Relaxed point defects in AgIn3P2Te2 (Cm)

Each is one defect in a periodic cell, named by the atoms that it adds and removes. Nearby atoms may have rearranged, and its site needn't be the most stable one. Unless it was free, the lattice is the bulk crystal's, which may come from another functional.

P in place of one Ag atom (Ag5In18P13Te12, charge +2), loosely relaxed in r2SCAN:
48
Lattice="5.9024 -6.4652 7.6067 5.9024 6.4652 7.6067 -8.5447 -6.4652 7.6225" pbc="T T T"
In -0.748 -2.095 3.944
P -0.118 -4.243 5.157
P -0.053 -0.001 5.185
In 2.359 -4.245 5.404
In 2.439 -0.001 5.475
Te -3.853 -4.262 7.126
Te 3.282 -2.167 7.148
Te 3.285 2.165 7.143
Ag -1.028 -4.159 7.409
Ag -1.087 0.021 7.364
Te -0.771 -6.444 8.998
Te 6.635 -4.367 8.952
Te 6.634 4.344 8.966
Te 6.519 -0.018 9.137
Te -0.734 -2.063 9.204
In 1.903 -6.475 9.682
In -5.077 -4.325 9.716
In 1.979 -2.155 9.743
In 1.977 2.145 9.736
P 2.643 -8.6 10.962
P -4.52 -6.467 11.036
P 2.64 -4.343 10.96
P 2.665 0 11.027
In -1.976 -6.456 11.538
In 5.149 -4.376 11.553
In 5.192 0.002 11.63
In -2.049 -2.214 11.692
P -1.385 -8.565 12.843
P 5.776 -2.225 12.757
P -1.385 -4.352 12.855
In 8.255 -2.215 13.015
In 1.106 -8.591 13.05
In 1.107 -4.332 13.053
P -1.363 0.009 13.069
In 1.211 0.005 13.16
Te 8.949 0.004 14.642
Te 1.997 -6.463 14.743
Te 2.05 -2.191 14.731
Ag -2.454 -8.582 15.004
Ag -2.449 -4.376 15.021
Ag 4.876 -2.245 15.016
P -2.434 -0.005 15.046
Te 5.165 -4.367 16.797
In 0.689 -6.465 17.319
In 0.826 -2.142 17.321
P 1.35 -8.615 18.633
P 1.353 -4.314 18.631
In 3.856 -4.239 19.286

Te in place of one Ag atom (Ag5In18P12Te13, charge +1), loosely relaxed in r2SCAN:
48
Lattice="5.9024 -6.4652 7.6067 5.9024 6.4652 7.6067 -8.5447 -6.4652 7.6225" pbc="T T T"
In -0.72 -2.21 3.9
P -0.107 0.009 5.013
P -0.136 -4.248 5.321
In 2.361 0.004 5.39
In 2.36 -4.345 5.457
Te -3.902 -4.249 7.104
Te 3.191 -2.125 7.109
Te 3.208 2.131 7.104
Ag -1.067 -0.008 7.236
Ag -1.103 -4.159 7.534
Te -7.609 -6.455 7.875
Te -0.7 -6.473 8.966
Te 6.57 -3.681 9.038
Te 6.566 3.689 9.047
Te -0.746 -2.025 9.212
Te 6.549 -0.013 9.339
In 1.995 -6.465 9.614
In -5.207 -4.276 9.679
In 1.971 -2.147 9.739
In 1.979 2.153 9.729
P -4.607 -6.468 10.939
P 2.653 -8.604 10.953
P 2.649 -4.323 10.954
P 2.715 0.005 10.994
In -2.031 -6.45 11.407
In 5.179 -4.239 11.504
In -2.055 -2.184 11.713
In 5.159 0.007 11.82
P -1.395 -8.524 12.75
P -1.398 -4.384 12.763
P 5.765 -2.204 12.928
In 1.094 -8.568 13.027
In 1.093 -4.344 13.029
P -1.306 0.012 12.963
In 8.264 -2.122 13.059
In 1.226 0.004 13.078
Te 1.987 -6.456 14.746
Te 2.006 -2.206 14.718
Te 9.228 0 14.676
Ag -2.615 -8.065 14.767
Ag -2.591 -4.866 14.794
Ag 4.805 -2.329 15.145
Te 5.163 -4.463 16.817
In 0.698 -2.203 17.293
In 0.763 -6.469 17.372
P 1.368 -8.62 18.671
P 1.366 -4.318 18.675
In 3.848 -4.26 19.311

Te in place of one In atom (Ag6In17P12Te13, charge +1), relaxed in r2SCAN:
48
Lattice="5.9024 -6.4652 7.6067 5.9024 6.4652 7.6067 -8.5447 -6.4652 7.6225" pbc="T T T"
In -0.684 -2.159 3.972
P -0.061 -4.311 5.184
P -0.125 0.003 5.199
In 2.423 -4.307 5.453
In 2.351 0.003 5.512
Te -3.905 -4.327 7.15
Te 3.299 -2.153 7.134
Te 3.299 2.158 7.131
Ag -1.092 -4.242 7.35
Ag -1.101 -0.008 7.4
Te -0.639 -6.451 8.971
Te 6.511 -4.305 9.081
Te -0.698 -2.153 9.107
Te 6.522 -0.01 9.098
Te 6.499 4.291 9.073
In 2.06 -6.469 9.736
In -5.243 -4.251 9.706
In 2 -2.15 9.727
In 1.998 2.143 9.722
P 2.681 -8.634 11.01
P -4.699 -6.459 10.988
P 2.684 -4.302 11.009
P 2.681 -0.001 11.016
Te -2.018 -6.486 11.575
In 5.22 -4.298 11.582
In -2.004 -2.101 11.582
In 5.21 0 11.586
P 5.837 -2.147 12.801
P -1.37 -8.752 12.872
P -1.372 -4.203 12.87
P -1.396 -0.006 12.867
In 1.135 -8.634 13.084
In 1.133 -4.296 13.08
In 8.321 -2.149 13.062
In 1.094 -0.001 13.064
Te 9.212 0.005 14.732
Te 1.974 -6.464 14.752
Te 1.995 -2.14 14.758
Ag -2.421 -8.605 15.026
Ag -2.423 -4.339 15.027
Ag 4.814 -2.195 14.976
Ag -2.423 -0.001 15.04
Te 5.202 -4.319 16.704
In 0.673 -6.464 17.345
In 0.649 -2.204 17.312
P 1.367 -8.608 18.636
P 1.366 -4.317 18.629
In 3.898 -4.385 19.179

Ag in place of one P atom (Ag7In18P11Te12, charge +2), relaxed in r2SCAN:
48
Lattice="5.9024 -6.4652 7.6067 5.9024 6.4652 7.6067 -8.5447 -6.4652 7.6225" pbc="T T T"
In -0.71 -2.255 3.938
P -0.261 0.002 5.043
P -0.098 -4.323 5.243
In 2.389 -4.303 5.434
In 1.843 0.003 6.234
Te -3.962 -4.274 7.053
Te 3.315 -2.174 7.168
Te 3.314 2.184 7.166
Ag -1.051 -0.019 7.339
Ag -1.152 -4.288 7.41
Te -0.614 -6.5 9.007
Te 6.566 -4.307 9.081
Te -0.715 -2.158 9.085
Te 6.503 -0.012 9.126
Te 6.571 4.267 9.09
Ag -3.504 -6.443 9.408
In 2.138 -6.452 9.664
In -5.195 -4.277 9.705
In 1.976 -2.159 9.747
In 1.98 2.176 9.749
P 2.667 -8.605 10.987
P 2.667 -4.302 10.989
P 2.671 0.008 10.989
In 5.195 -4.206 11.535
In -1.704 -6.459 11.615
In -2.014 -2.119 11.574
In 5.184 0.007 11.615
P -1.417 -8.639 12.829
P -1.404 -4.28 12.824
P 5.812 -2.135 12.834
P -1.429 0.002 12.845
In 1.088 -8.556 13.032
In 1.099 -4.344 13.044
In 8.296 -2.148 13.039
In 1.063 0.011 13.004
Te 1.969 -2.16 14.658
Te 9.258 0.009 14.675
Te 1.989 -6.454 14.759
Ag -2.355 -8.597 15.039
Ag -2.355 -4.367 15.03
Ag 4.783 -2.254 15.004
Ag -2.357 -0.027 15.073
Te 5.189 -4.357 16.704
In 0.657 -6.458 17.328
In 0.715 -2.161 17.31
P 1.357 -8.621 18.627
P 1.351 -4.291 18.625
In 3.879 -4.338 19.191

Ag in place of one P atom (Ag7In18P11Te12, charge -2), loosely relaxed in r2SCAN:
48
Lattice="5.9024 -6.4652 7.6067 5.9024 6.4652 7.6067 -8.5447 -6.4652 7.6225" pbc="T T T"
In -0.601 -2.097 4.005
P -0.064 -4.297 5.222
P -0.204 0.068 5.304
In 2.442 -4.223 5.395
In 2.319 0.296 5.411
Te 3.171 -2.008 7.074
Te -3.938 -4.418 7.162
Te 3.283 2.328 7.247
Ag -1.103 -4.407 7.407
Ag -1.204 0.034 7.508
Te 6.115 -4.203 8.98
Te -0.736 -2.188 9.087
Te 6.501 0.101 9.079
Te -0.615 -6.483 9.196
Te 6.834 4.317 9.233
In 2.098 -6.472 9.644
In -5.642 -4.349 9.689
In 1.99 -2.167 9.673
In 2.018 2.224 9.771
P 2.768 -8.581 11.028
Ag -4.519 -6.312 11.035
P 2.618 -4.322 10.974
P 2.678 0.013 10.959
In 5.113 -4.296 11.613
In -2.081 -2.296 11.563
In 5.203 0.02 11.581
In -2.042 -6.84 11.695
P -1.51 -4.469 12.773
P 5.835 -2.139 12.797
In 0.968 -4.384 12.942
P -1.383 -0.186 12.855
P -1.235 -8.863 12.951
In 8.328 -2.095 13.018
In 1.118 -0.054 13.023
In 1.239 -8.726 13.092
Te 2.12 -2.284 14.473
Te 9.271 0.059 14.63
Te 1.888 -6.469 14.741
Ag -2.543 -8.432 14.947
Ag -2.392 -4.127 15.006
Ag 4.933 -2.104 15.047
Ag -2.298 -0.102 15.113
Te 5.205 -4.289 16.785
In 1.167 -2.059 17.202
In 0.658 -6.446 17.36
P 1.283 -8.644 18.543
P 1.424 -4.31 18.6
In 3.911 -4.478 19.299

Ag in place of one P atom (Ag7In18P11Te12, charge -4), relaxed in r2SCAN:
48
Lattice="5.9024 -6.4652 7.6067 5.9024 6.4652 7.6067 -8.5447 -6.4652 7.6225" pbc="T T T"
In -0.672 -2.118 4.017
In 2.677 0.004 4.871
P -0.074 -4.323 5.243
P 0.049 0.004 5.221
In 2.439 -4.321 5.45
Te -3.965 -4.297 7.075
Te 3.202 -2.125 7.106
Te 3.213 2.129 7.114
Ag -1.121 -4.472 7.45
Ag -1.031 -0.004 7.391
Ag -3.551 -6.466 9.042
Te 6.539 -4.238 9.12
Te -0.716 -2.182 9.122
Te 6.517 -0.021 9.062
Te 6.507 4.216 9.128
Te -0.605 -6.467 9.333
In 2.123 -6.475 9.66
In 2.024 -2.214 9.678
In 2.022 2.202 9.681
In -5.271 -8.341 10.235
In -5.244 -4.582 10.273
P 2.7 -0.004 10.92
P 2.699 -8.615 11.031
P 2.715 -4.327 11.015
In 5.244 -4.343 11.607
In 5.225 0 11.576
In -2.011 -2.121 11.662
In -2.705 -6.443 11.776
P -1.463 -8.594 12.764
P -1.441 -4.318 12.776
P 5.834 -2.141 12.846
P -1.339 0.015 12.863
In 1.011 -8.625 12.994
In 1.036 -4.307 12.984
In 1.169 0.012 13.003
In 8.347 -2.139 13.07
Te 1.967 -6.465 14.707
Te 1.928 -2.158 14.663
Te 9.328 0.01 14.687
Ag -2.527 -8.661 14.944
Ag -2.5 -4.306 14.955
Ag 4.771 -1.988 15.048
Ag -2.242 -0.009 15.133
Te 5.186 -4.286 16.719
In 0.683 -6.472 17.332
P 1.377 -8.567 18.644
P 1.36 -4.352 18.619
In 3.871 -4.326 19.252

Ag in place of one P atom (Ag7In18P11Te12, charge +1, atomic moments summing to 0.6 μB), relaxed in r2SCAN:
48
Lattice="5.9024 -6.4652 7.6067 5.9024 6.4652 7.6067 -8.5447 -6.4652 7.6225" pbc="T T T"
In -0.727 -2.277 3.948
P -0.257 -0.003 5.018
P -0.082 -4.33 5.259
In 2.41 -4.319 5.41
In 1.822 0.001 6.248
Te -3.938 -4.283 7.084
Te 3.307 -2.176 7.165
Te 3.313 2.171 7.165
Ag -1.048 -0.023 7.322
Ag -1.115 -4.348 7.443
Te -0.559 -6.506 9.083
Te 6.545 -4.306 9.083
Te -0.713 -2.16 9.084
Te 6.52 -0.03 9.12
Te 6.479 4.247 9.074
Ag -3.564 -6.44 9.327
In 2.16 -6.461 9.652
In -5.216 -4.284 9.721
In 1.979 -2.163 9.756
In 1.986 2.18 9.757
P 2.662 -8.616 11.01
P 2.673 -4.299 10.998
P 2.691 0.01 10.986
In 5.187 -4.191 11.548
In -1.953 -6.416 11.588
In -1.992 -2.123 11.599
In 5.206 0.006 11.614
P -1.435 -8.606 12.791
P -1.373 -4.275 12.819
P 5.833 -2.132 12.847
P -1.394 0.017 12.835
In 1.051 -8.563 13.023
In 1.108 -4.321 13.05
In 8.319 -2.142 13.035
In 1.097 0.01 13.018
Te 9.3 0.013 14.637
Te 1.989 -6.459 14.744
Te 1.996 -2.13 14.688
Ag -2.347 -8.612 15.011
Ag -2.349 -4.388 15.01
Ag 4.821 -2.214 15.033
Ag -2.323 -0.03 15.062
Te 5.197 -4.365 16.702
In 0.679 -6.466 17.323
In 0.633 -2.111 17.359
P 1.374 -8.634 18.625
P 1.353 -4.291 18.598
In 3.878 -4.319 19.199

Ag in place of one P atom (Ag7In18P11Te12, charge -3, atomic moments summing to 0.6 μB), relaxed in r2SCAN:
48
Lattice="5.9024 -6.4652 7.6067 5.9024 6.4652 7.6067 -8.5447 -6.4652 7.6225" pbc="T T T"
In -0.694 -2.124 4.05
In 2.673 -0.027 4.937
P -0.095 -4.328 5.262
P 0.039 -0.003 5.251
In 2.414 -4.332 5.438
Te -3.986 -4.275 7.04
Te 3.243 -2.155 7.095
Te 3.219 2.127 7.096
Ag -1.041 -0.006 7.423
Ag -1.147 -4.5 7.466
Ag -3.49 -6.473 8.989
Te -0.73 -2.197 9.123
Te 6.505 -0.044 9.071
Te 6.463 4.214 9.138
Te 6.634 -4.262 9.197
Te -0.573 -6.465 9.359
In 2.16 -6.479 9.64
In 2.008 -2.194 9.666
In 2.003 2.198 9.666
In -5.29 -8.326 10.13
In -5.127 -4.586 10.187
P 2.681 0.002 10.912
P 2.691 -8.619 11.019
P 2.732 -4.321 10.982
In 5.199 0.005 11.591
In -2.647 -6.38 11.747
In 5.236 -4.335 11.666
In -2.013 -2.113 11.67
P -1.508 -8.585 12.772
P -1.418 -4.291 12.81
P 5.817 -2.124 12.874
P -1.365 0.032 12.877
In 0.981 -8.584 12.959
In 1.06 -4.314 12.956
In 1.143 0.01 12.99
In 8.328 -2.138 13.073
Te 1.967 -6.467 14.695
Te 1.912 -2.167 14.651
Te 9.343 0.015 14.668
Ag -2.466 -8.706 14.99
Ag -2.481 -4.328 14.984
Ag 4.749 -1.966 15.072
Ag -2.229 0.004 15.165
Te 5.165 -4.276 16.72
In 0.676 -6.478 17.305
P 1.369 -8.595 18.647
P 1.328 -4.339 18.606
In 3.841 -4.323 19.24

Ag in place of one Te atom (Ag7In18P12Te11, charge +1), relaxed in r2SCAN:
48
Lattice="5.9024 -6.4652 7.6067 5.9024 6.4652 7.6067 -8.5447 -6.4652 7.6225" pbc="T T T"
In -0.733 -2.124 3.964
P -0.11 -4.324 5.168
P -0.105 0.005 5.235
In 2.387 -4.317 5.453
In 2.393 0.007 5.455
Te 3.274 -2.157 7.12
Te 3.275 2.171 7.119
Te -3.958 -4.342 7.169
Ag -1.17 -4.204 7.311
Ag -1.078 -0.006 7.463
Ag -0.863 -6.449 8.961
Te 6.506 -0.022 9.049
Te 6.495 -4.303 9.087
Te -0.73 -2.223 9.108
Te 6.499 4.265 9.077
In 1.759 -6.466 9.681
In 1.989 -2.168 9.717
In 1.987 2.165 9.714
In -5.261 -4.317 9.764
P 2.625 -8.598 10.982
P -4.532 -6.466 11.019
P 2.63 -4.334 10.982
P 2.63 0.001 10.997
In 5.173 0.006 11.524
In -1.957 -6.463 11.55
In 5.173 -4.321 11.585
In -2.052 -2.15 11.616
P -1.389 -8.613 12.796
P -1.396 -4.314 12.799
P 5.795 -2.12 12.784
P -1.446 0.004 12.842
In 1.106 -8.622 13.07
In 1.102 -4.306 13.067
In 8.292 -2.129 13.062
In 1.048 0.002 13.059
Te 1.985 -6.463 14.745
Te 1.943 -2.122 14.772
Te 9.153 0.011 14.769
Ag 4.735 -2.252 14.934
Ag -2.446 -8.643 14.971
Ag -2.445 -4.339 14.975
Ag -2.438 -0.015 15.052
Te 5.17 -4.249 16.712
In 0.654 -6.468 17.325
In 0.644 -2.151 17.367
P 1.327 -8.615 18.633
P 1.325 -4.315 18.628
In 3.849 -4.311 19.221

Ag in place of one Te atom (Ag7In18P12Te11, charge -1), relaxed in r2SCAN:
48
Lattice="5.9024 -6.4652 7.6067 5.9024 6.4652 7.6067 -8.5447 -6.4652 7.6225" pbc="T T T"
In -0.777 -2.153 4.01
P -0.06 -4.33 5.212
P -0.188 0.006 5.247
In 2.445 -4.333 5.439
In 2.3 0.009 5.491
Te 3.262 -2.152 7.133
Te 3.259 2.166 7.138
Te -3.936 -4.326 7.169
Ag -1.129 -4.174 7.353
Ag -1.133 -0.005 7.481
Ag -1.024 -6.52 8.856
Te 6.489 -4.272 9.117
Te -0.699 -2.188 9.144
Te 6.512 -0.004 9.084
Te 6.49 4.269 9.122
In 1.611 -6.457 9.538
In -5.254 -4.349 9.769
In 2.038 -2.177 9.753
In 2.038 2.183 9.758
P 2.626 -8.588 10.979
P 2.623 -4.337 10.978
P 2.675 0.003 11.006
P -4.625 -6.466 11.106
In -2.022 -6.462 11.328
In 5.128 -4.303 11.611
In 5.203 0.01 11.572
In -2.034 -2.171 11.651
P -1.417 -8.558 12.779
P -1.436 -4.367 12.779
P 5.853 -2.123 12.796
P -1.402 0.003 12.854
In 1.081 -8.643 13.039
In 1.065 -4.283 13.032
In 8.354 -2.117 13.05
In 1.095 0.005 13.058
Te 1.936 -6.458 14.731
Te 9.264 0.012 14.662
Te 1.958 -2.136 14.766
Ag 4.759 -2.361 14.91
Ag -2.431 -8.61 14.975
Ag -2.434 -4.325 14.983
Ag -2.362 -0.004 15.082
Te 5.204 -4.285 16.753
In 0.679 -6.465 17.322
In 0.652 -2.117 17.371
P 1.355 -8.627 18.601
P 1.355 -4.301 18.601
In 3.867 -4.286 19.262

Ag in place of one In atom (Ag7In17P12Te12, charge -2), relaxed in r2SCAN:
48
Lattice="5.9024 -6.4652 7.6067 5.9024 6.4652 7.6067 -8.5447 -6.4652 7.6225" pbc="T T T"
In -0.753 -2.187 3.999
P -0.045 -4.307 5.226
P -0.107 0 5.187
In 2.453 -4.365 5.465
In 2.376 0.002 5.459
Te -3.932 -4.306 7.142
Te 3.293 -2.152 7.129
Te 3.288 2.156 7.126
Ag -1.09 -4.352 7.414
Ag -1.11 0 7.39
Te -0.65 -6.467 9.101
Te 6.508 -4.335 9.102
Te -0.671 -2.153 9.097
Te 6.522 -0.007 9.104
Te 6.509 4.317 9.103
In -5.239 -4.331 9.726
Ag 2.046 -6.471 9.81
In 2.033 -2.191 9.776
In 2.035 2.18 9.776
P 2.676 -8.601 10.978
P -4.558 -6.466 11.043
P 2.673 -4.339 10.977
P 2.7 -0.005 11.022
In -1.977 -6.464 11.494
In 5.148 -4.28 11.605
In -1.996 -2.166 11.582
In 5.229 0 11.633
P -1.4 -8.606 12.811
P -1.402 -4.322 12.813
P 5.859 -2.157 12.831
P -1.396 0.002 12.814
In 1.108 -8.638 12.982
In 1.106 -4.284 12.983
In 8.356 -2.091 13.068
In 1.099 0.001 13.072
Te 1.955 -6.459 14.706
Te 1.973 -2.157 14.753
Te 9.145 0.005 14.762
Ag -2.407 -8.64 15.011
Ag -2.417 -4.303 15.009
Ag 4.816 -2.115 15.021
Ag -2.496 -0.007 14.97
Te 5.234 -4.32 16.705
In 0.694 -6.467 17.306
In 0.664 -2.141 17.336
P 1.368 -8.627 18.599
P 1.367 -4.308 18.602
In 3.906 -4.298 19.187

Ag in place of one In atom (Ag7In17P12Te12, charge -1, atomic moments summing to 0.7 μB), relaxed in r2SCAN:
48
Lattice="5.9024 -6.4652 7.6067 5.9024 6.4652 7.6067 -8.5447 -6.4652 7.6225" pbc="T T T"
In -0.755 -2.181 3.992
P -0.046 -4.31 5.222
P -0.106 0.001 5.193
In 2.453 -4.369 5.471
In 2.38 0.002 5.462
Te -3.931 -4.313 7.142
Te 3.298 -2.154 7.123
Te 3.297 2.156 7.12
Ag -1.083 -4.357 7.415
Ag -1.099 -0.001 7.402
Te -0.64 -6.466 9.117
Te 6.502 -4.337 9.096
Te -0.677 -2.17 9.088
Te 6.519 -0.008 9.097
Te 6.504 4.324 9.095
In -5.241 -4.33 9.725
Ag 2.047 -6.47 9.818
In 2.055 -2.192 9.76
In 2.059 2.181 9.761
P 2.673 -8.598 10.973
P -4.566 -6.466 11.037
P 2.671 -4.341 10.974
P 2.688 -0.005 11.015
In -2.002 -6.463 11.529
In 5.146 -4.28 11.601
In -2.019 -2.165 11.591
In 5.22 0 11.621
P -1.393 -8.611 12.811
P -1.396 -4.316 12.814
P 5.858 -2.152 12.829
P -1.396 0.002 12.807
In 1.118 -8.637 12.99
In 1.116 -4.287 12.991
In 8.358 -2.088 13.074
In 1.098 -0.002 13.073
Te 1.96 -6.462 14.711
Te 1.973 -2.155 14.754
Te 9.143 0.004 14.767
Ag -2.398 -8.638 15.011
Ag -2.403 -4.303 15.013
Ag 4.824 -2.113 15.024
Ag -2.496 -0.004 14.962
Te 5.23 -4.304 16.697
In 0.692 -6.468 17.306
In 0.662 -2.143 17.336
P 1.355 -8.628 18.598
P 1.355 -4.309 18.6
In 3.883 -4.298 19.197

In in place of one P atom (Ag6In19P11Te12, charge -2), loosely relaxed in r2SCAN:
48
Lattice="5.9024 -6.4652 7.6067 5.9024 6.4652 7.6067 -8.5447 -6.4652 7.6225" pbc="T T T"
In -0.685 -2.14 3.965
P -0.064 -4.303 5.195
P -0.269 0.004 5.278
In 2.427 -4.303 5.446
In 2.233 0.012 5.424
Te -3.87 -4.297 7.082
Te 3.207 -2.141 7.16
Te 3.215 2.158 7.164
Ag -1.056 -4.337 7.399
Ag -1.208 -0.006 7.502
Te 6.424 -4.234 9.036
Te 6.424 4.219 9.04
Te -0.567 -6.472 9.096
Te -0.71 -2.18 9.126
Te 6.506 -0.01 9.096
In 2.104 -6.467 9.669
In -5.276 -4.225 9.687
In 2.003 -2.182 9.73
In 2.003 2.184 9.732
P 2.699 -8.607 11.001
In -4.488 -6.459 11.01
P 2.703 -4.323 10.994
P 2.678 0.001 10.994
In -1.868 -6.471 11.621
In 5.219 -4.32 11.57
In -2.018 -2.164 11.624
In 5.206 0.002 11.588
P -1.31 -8.648 12.839
P -1.309 -4.29 12.832
P 5.838 -2.156 12.803
P -1.365 -0.003 12.825
In 1.156 -4.274 13.047
In 1.155 -8.649 13.057
In 8.329 -2.148 13.055
In 1.123 0.004 13.065
Te 2.026 -2.164 14.689
Te 9.283 0.008 14.686
Te 1.893 -6.458 14.774
Ag -2.502 -8.558 14.935
Ag -2.491 -4.384 14.934
Ag 4.841 -2.14 15.006
Ag -2.314 -0.008 15.05
Te 5.194 -4.301 16.735
In 0.626 -2.231 17.296
In 0.652 -6.462 17.379
P 1.353 -8.558 18.634
P 1.355 -4.365 18.632
In 3.884 -4.308 19.233

In in place of one Te atom (Ag6In19P12Te11, charge +1), relaxed in r2SCAN:
48
Lattice="5.9024 -6.4652 7.6067 5.9024 6.4652 7.6067 -8.5447 -6.4652 7.6225" pbc="T T T"
In -0.725 -2.164 4.027
P -0.057 -4.364 5.22
P -0.164 0.005 5.255
In 2.448 -4.348 5.473
In 2.312 0.005 5.51
Te -4.028 -4.306 7.145
Te 3.275 -2.152 7.125
Te 3.276 2.163 7.123
Ag -1.247 -4.195 7.301
Ag -1.098 -0.007 7.503
In -0.877 -6.476 8.906
Te 6.515 -0.011 9.046
Te 6.457 -4.258 9.106
Te -0.709 -2.243 9.11
Te 6.463 4.248 9.101
In 1.876 -6.455 9.611
In 2.035 -2.178 9.731
In 2.037 2.189 9.73
In -5.304 -4.308 9.764
P 2.682 -8.602 10.996
P 2.678 -4.318 10.998
P 2.664 0.005 10.983
P -4.7 -6.469 11.055
In -2.188 -6.467 11.542
In 5.199 0.005 11.533
In 5.174 -4.289 11.639
In -2.054 -2.152 11.624
P -1.41 -8.583 12.751
P -1.424 -4.353 12.757
P 5.849 -2.09 12.826
P -1.408 -0.002 12.843
In 1.094 -8.588 13.023
In 1.082 -4.338 13.021
In 1.086 0.001 13.03
In 8.353 -2.102 13.085
Te 1.969 -6.461 14.738
Te 1.878 -2.162 14.746
Te 9.327 0.012 14.705
Ag -2.432 -8.617 14.949
Ag 4.662 -2.286 14.906
Ag -2.431 -4.329 14.961
Ag -2.304 -0.004 15.094
Te 5.195 -4.235 16.715
In 0.664 -6.47 17.319
In 0.605 -2.166 17.364
P 1.334 -8.621 18.618
P 1.336 -4.315 18.613
In 3.849 -4.318 19.229

In in place of one Te atom (Ag6In19P12Te11, charge -1), relaxed in r2SCAN:
48
Lattice="5.9024 -6.4652 7.6067 5.9024 6.4652 7.6067 -8.5447 -6.4652 7.6225" pbc="T T T"
In -0.739 -2.11 3.977
P -0.036 -4.293 5.102
P -0.166 0.007 5.295
In 2.441 -4.344 5.47
In 2.331 0.007 5.478
Te 3.278 -2.158 7.146
Te 3.277 2.169 7.149
Te -3.992 -4.308 7.175
Ag -1.194 -4.199 7.198
Ag -1.105 -0.006 7.553
In -1.013 -6.477 8.717
Te 6.503 -4.391 9.099
Te -0.706 -2.295 9.094
Te 6.517 -0.011 9.06
Te 6.503 4.374 9.098
In 2.025 -2.185 9.746
In 1.625 -6.457 9.778
In -5.262 -4.364 9.813
In 2.023 2.192 9.75
P 2.645 -8.614 11.038
P 2.643 -4.306 11.041
P 2.667 0.003 11.001
P -4.554 -6.466 11.133
In -1.882 -6.468 11.379
In 5.211 0.005 11.546
In 5.161 -4.341 11.584
In -2.034 -2.205 11.628
P 5.873 -2.161 12.704
P -1.376 -0.005 12.738
P -1.46 -8.595 12.848
P -1.461 -4.342 12.849
In 1.029 -8.647 13.062
In 1.028 -4.28 13.065
In 8.35 -2.104 13.077
In 1.103 0.001 13.072
Te 1.951 -6.466 14.736
Ag 4.723 -2.281 14.803
Te 1.916 -2.155 14.778
Te 9.193 0.012 14.754
Ag -2.448 -0.006 14.89
Ag -2.423 -8.684 15.058
Ag -2.424 -4.264 15.062
Te 5.195 -4.184 16.701
In 0.671 -6.465 17.322
In 0.641 -2.103 17.416
P 1.349 -8.621 18.617
P 1.349 -4.308 18.618
In 3.867 -4.27 19.238

In in place of one Te atom (Ag6In19P12Te11, charge -3), relaxed in r2SCAN:
48
Lattice="5.9024 -6.4652 7.6067 5.9024 6.4652 7.6067 -8.5447 -6.4652 7.6225" pbc="T T T"
In -0.712 -2.182 3.985
P -0.113 -4.336 5.233
P -0.028 -0.022 5.187
In 2.471 -0.044 5.385
In 2.38 -4.307 5.465
Te 3.273 2.083 7.142
Te -3.956 -4.416 7.151
Te 3.257 -2.165 7.164
Ag -1.135 -4.247 7.432
Ag -0.912 0.116 7.396
Te -0.628 -6.427 9.117
Te 6.533 -4.297 9.089
Te -0.728 -2.07 9.093
Te 6.509 0.012 9.136
Te 6.548 4.289 9.108
In -5.194 -4.352 9.729
In 2.068 -6.524 9.778
In 1.963 -2.245 9.785
In 2.024 2.102 9.775
P 2.687 -8.683 11.024
P -4.471 -6.508 10.969
P 2.679 -4.37 11.031
P 2.616 -0.068 11.075
In -1.956 -6.487 11.629
In 5.184 -4.343 11.574
In -2.099 -2.203 11.592
In 5.171 -0.033 11.588
P -1.341 -8.659 12.811
P -1.347 -4.301 12.788
P 5.786 -2.192 12.832
P -1.483 -0.031 12.815
In 8.278 -2.235 13.062
In 1.003 -0.065 13.113
In 1.182 -8.452 13.215
In 1.158 -4.613 13.232
Te 9.157 -0.044 14.729
In 2.332 -6.539 14.837
Te 1.961 -2.171 14.766
Ag -2.432 -8.559 14.979
Ag -2.425 -4.334 14.964
Ag 4.781 -2.105 15.036
Ag -2.455 -0.009 15.042
Te 5.223 -4.281 16.751
In 0.798 -6.499 17.153
In 0.727 -2.207 17.341
P 1.276 -8.664 18.65
P 1.294 -4.353 18.667
In 3.82 -4.306 19.233

In in place of one Te atom (Ag6In19P12Te11, charge -2, atomic moments summing to 0.5 μB), relaxed in r2SCAN:
48
Lattice="5.9024 -6.4652 7.6067 5.9024 6.4652 7.6067 -8.5447 -6.4652 7.6225" pbc="T T T"
In -0.73 -2.192 3.967
P -0.117 -4.339 5.216
P -0.091 -0.013 5.168
In 2.416 -0.027 5.41
In 2.374 -4.324 5.464
Te 3.264 -2.156 7.134
Te 3.314 2.085 7.145
Te -3.952 -4.384 7.166
Ag -1.137 -4.305 7.407
Ag -0.919 0.079 7.417
Te -0.666 -6.443 9.126
Te 6.542 -4.297 9.081
Te -0.786 -2.128 9.099
Te 6.588 -0.006 9.137
Te 6.529 4.293 9.103
In -5.198 -4.371 9.741
In 1.931 -2.165 9.712
In 2.032 -6.517 9.757
In 2.025 2.116 9.762
P 2.678 -4.302 10.937
P 2.66 -8.675 11.024
P -4.509 -6.525 11.006
P 2.636 -0.049 11.062
In 5.182 -4.312 11.545
In -1.975 -6.508 11.646
In 5.203 -0.042 11.572
In -2.058 -2.248 11.652
P -1.375 -8.687 12.81
P -1.268 -4.352 12.823
P 5.789 -2.192 12.838
P -1.455 -0.052 12.823
In 1.275 -4.474 13.144
In 8.28 -2.23 13.087
In 1.029 -0.023 13.114
In 1.129 -8.454 13.217
Te 9.168 -0.04 14.737
In 2.22 -6.465 14.814
Te 1.959 -2.121 14.783
Ag -2.425 -8.556 14.993
Ag -2.377 -4.34 14.982
Ag 4.774 -2.114 15.037
Ag -2.443 0.002 15.035
Te 5.217 -4.282 16.751
In 0.855 -6.559 17.238
In 0.697 -2.227 17.357
P 1.313 -8.714 18.7
P 1.303 -4.367 18.676
In 3.823 -4.342 19.234
